Relaxed structures: PtTe2 on WSTe

In the stack, the two sheets are strained by up to about 3% to share a cell.

The stack (Pt3S4Te10W4), relaxed in r2SCAN+rVV10:
21
Lattice="6.7804 0 0 -3.3902 5.872 0 0 0 24.1482" pbc="T T F"
S -0.001 1.958 7.016
S 3.39 1.958 7.016
S -1.695 4.895 7.015
S 1.695 4.892 7.015
W -0.001 0.001 8.475
W 3.391 0.001 8.476
W -1.696 2.937 8.477
W 1.695 2.935 8.477
Te -0.003 1.957 10.357
Te 3.391 1.958 10.361
Te -1.694 4.898 10.352
Te 1.696 4.889 10.355
Te 4.827 0.175 14.313
Te 1.445 2.129 14.311
Te -1.952 4.078 14.316
Pt 0.311 0.17 15.741
Pt 3.701 2.127 15.747
Pt 0.311 4.084 15.742
Te 2.569 0.169 17.173
Te -0.819 2.127 17.173
Te 2.57 4.086 17.173
